Relaxed structures: Fm-3m Pt(110) on Pnnm RuAs2(010)

6 cells of Pt(110) on 4 of RuAs2(010), with [1-10] along [100]; the film is strained by +1.4% and −2.5% in the plane and +0.9% along its normal. The learned potential PET-MAD placed the film on the substrate, for up to three pairs of terminations. DFT then relaxed up to 6 Å on each side of the interface, with the rest of the substrate held and the rest of the film rigid, and the same atoms of each slab alone.

The interface (As64Pt54Ru32), relaxed in r2SCAN+rVV10:
150
Lattice="0 5.4274 0 -11.9666 0 0 0 0 50.4" pbc="T T F"
As -11.964 4.524 7.205
As -8.973 4.524 7.205
As -5.981 4.524 7.205
As -2.989 4.524 7.205
Ru -10.47 2.789 8.149
Ru -7.478 2.789 8.149
Ru -4.487 2.789 8.149
Ru -1.495 2.789 8.149
As -11.96 0.959 8.862
As -8.968 0.959 8.862
As -5.976 0.959 8.862
As -2.985 0.959 8.862
As -10.465 3.649 10.33
As -7.473 3.649 10.33
As -4.481 3.649 10.33
As -1.49 3.649 10.33
Ru -11.96 0.01 11.144
Ru -8.969 0.01 11.144
Ru -5.977 0.01 11.144
Ru -2.985 0.01 11.144
As -10.465 1.773 11.973
As -7.473 1.773 11.973
As -4.481 1.773 11.973
As -1.49 1.773 11.973
As -8.975 4.502 13.403
As -5.983 4.502 13.403
As -2.992 4.502 13.403
As 0 4.502 13.403
Ru -10.471 2.714 14.23
Ru -7.479 2.714 14.23
Ru -4.487 2.714 14.23
Ru -1.496 2.714 14.23
As -8.975 0.925 15.057
As -5.983 0.925 15.057
As -2.992 0.925 15.057
As 0 0.925 15.057
As -10.471 3.639 16.499
As -7.479 3.639 16.499
As -4.487 3.639 16.499
As -1.496 3.639 16.499
Ru -8.975 0 17.326
Ru -5.983 0 17.326
Ru -2.992 0 17.326
Ru 0 0 17.326
As -10.471 1.789 18.153
As -7.479 1.789 18.153
As -4.487 1.789 18.153
As -1.496 1.789 18.153
As -8.975 4.502 19.596
As -5.983 4.502 19.596
As -2.992 4.502 19.596
As 0 4.502 19.596
Ru -10.471 2.714 20.423
Ru -7.479 2.714 20.423
Ru -4.487 2.714 20.423
Ru -1.496 2.714 20.423
As -8.975 0.925 21.25
As -5.983 0.925 21.25
As -2.992 0.925 21.25
As 0 0.925 21.25
As -10.471 3.639 22.692
As -7.479 3.639 22.692
As -4.487 3.639 22.692
As -1.496 3.639 22.692
Ru -8.975 0 23.519
Ru -5.983 0 23.519
Ru -2.992 0 23.519
Ru 0 0 23.519
As -10.471 1.789 24.346
As -7.479 1.789 24.346
As -4.487 1.789 24.346
As -1.496 1.789 24.346
As -8.978 4.496 25.771
As -5.982 4.496 25.771
As -2.984 4.502 25.798
As -0.009 4.502 25.798
Ru -10.47 2.725 26.601
Ru -7.48 2.727 26.588
Ru -4.49 2.726 26.601
Ru -1.497 2.712 26.653
As -8.98 0.938 27.423
As -5.981 0.939 27.422
As -2.989 0.925 27.492
As -0.004 0.925 27.493
As -10.427 3.76 28.793
As -7.481 3.778 28.774
As -4.532 3.762 28.791
As -1.498 3.755 28.88
Ru -8.918 0.101 29.644
Ru -6.042 0.102 29.642
Ru -11.879 5.361 29.702
Ru -3.082 5.366 29.702
As -10.478 1.865 30.39
As -7.481 1.939 30.37
As -4.488 1.868 30.386
As -1.505 2.029 30.976
Pt -11.54 3.416 32.025
Pt -3.439 3.412 32.029
Pt -7.492 0.456 32.293
Pt -11.532 0.668 32.283
Pt -3.457 0.664 32.286
Pt -7.492 3.237 32.325
Pt -9.556 4.647 33.507
Pt -5.429 4.644 33.507
Pt -9.486 1.955 33.625
Pt -5.5 1.953 33.627
Pt -1.508 4.702 33.558
Pt -1.51 2.024 33.694
Pt -11.463 0.633 35.03
Pt -7.494 0.615 35.023
Pt -3.524 0.632 35.032
Pt -11.476 3.354 34.996
Pt -7.494 3.354 35.021
Pt -3.511 3.353 34.997
Pt -9.485 2.003 36.429
Pt -5.504 2.002 36.429
Pt -1.511 2.003 36.422
Pt -9.486 4.711 36.388
Pt -5.504 4.71 36.388
Pt -1.511 4.715 36.395
Pt -11.484 0.651 37.813
Pt -7.495 0.651 37.813
Pt -3.506 0.651 37.813
Pt -11.484 3.365 37.813
Pt -7.495 3.365 37.813
Pt -3.506 3.365 37.813
Pt -9.49 2.007 39.189
Pt -5.501 2.007 39.189
Pt -1.512 2.007 39.189
Pt -9.49 4.721 39.189
Pt -5.501 4.721 39.189
Pt -1.512 4.721 39.189
Pt -11.483 0.649 40.58
Pt -7.494 0.649 40.58
Pt -3.505 0.649 40.58
Pt -11.483 3.362 40.58
Pt -7.494 3.362 40.58
Pt -3.505 3.362 40.58
Pt -9.485 2.002 42.088
Pt -5.496 2.002 42.088
Pt -1.508 2.002 42.088
Pt -9.485 4.715 42.088
Pt -5.496 4.715 42.088
Pt -1.508 4.715 42.088
Pt -11.478 0.643 43.27
Pt -7.49 0.643 43.27
Pt -3.501 0.643 43.27
Pt -11.478 3.357 43.27
Pt -7.49 3.357 43.27
Pt -3.501 3.357 43.27

The strained slab of Fm-3m Pt(110) alone (Pt54), relaxed in r2SCAN+rVV10:
54
Lattice="0 5.4274 0 -11.9666 0 0 0 0 24" pbc="T T F"
Pt -11.49 0.722 6.57
Pt -7.501 0.722 6.57
Pt -3.512 0.722 6.57
Pt -11.49 3.436 6.57
Pt -7.501 3.436 6.57
Pt -3.512 3.436 6.57
Pt -9.496 2.079 7.737
Pt -5.507 2.079 7.737
Pt -1.518 2.079 7.737
Pt -9.496 4.793 7.737
Pt -5.507 4.793 7.737
Pt -1.518 4.793 7.737
Pt -11.492 0.723 9.254
Pt -7.503 0.723 9.254
Pt -3.515 0.723 9.254
Pt -11.492 3.437 9.254
Pt -7.503 3.437 9.254
Pt -3.515 3.437 9.254
Pt -9.499 2.081 10.607
Pt -5.51 2.081 10.607
Pt -1.521 2.081 10.607
Pt -9.499 4.795 10.607
Pt -5.51 4.795 10.607
Pt -1.521 4.795 10.607
Pt -11.493 0.725 12.008
Pt -7.505 0.725 12.008
Pt -3.516 0.725 12.008
Pt -11.493 3.439 12.008
Pt -7.505 3.439 12.008
Pt -3.516 3.439 12.008
Pt -9.499 2.081 13.384
Pt -5.51 2.081 13.384
Pt -1.521 2.081 13.384
Pt -9.499 4.794 13.384
Pt -5.51 4.794 13.384
Pt -1.521 4.794 13.384
Pt -11.493 0.722 14.775
Pt -7.504 0.722 14.775
Pt -3.515 0.722 14.775
Pt -11.493 3.436 14.775
Pt -7.504 3.436 14.775
Pt -3.515 3.436 14.775
Pt -9.495 2.075 16.283
Pt -5.506 2.075 16.283
Pt -1.517 2.075 16.283
Pt -9.495 4.789 16.283
Pt -5.506 4.789 16.283
Pt -1.517 4.789 16.283
Pt -11.488 0.717 17.465
Pt -7.499 0.717 17.465
Pt -3.51 0.717 17.465
Pt -11.488 3.431 17.465
Pt -7.499 3.431 17.465
Pt -3.51 3.431 17.465
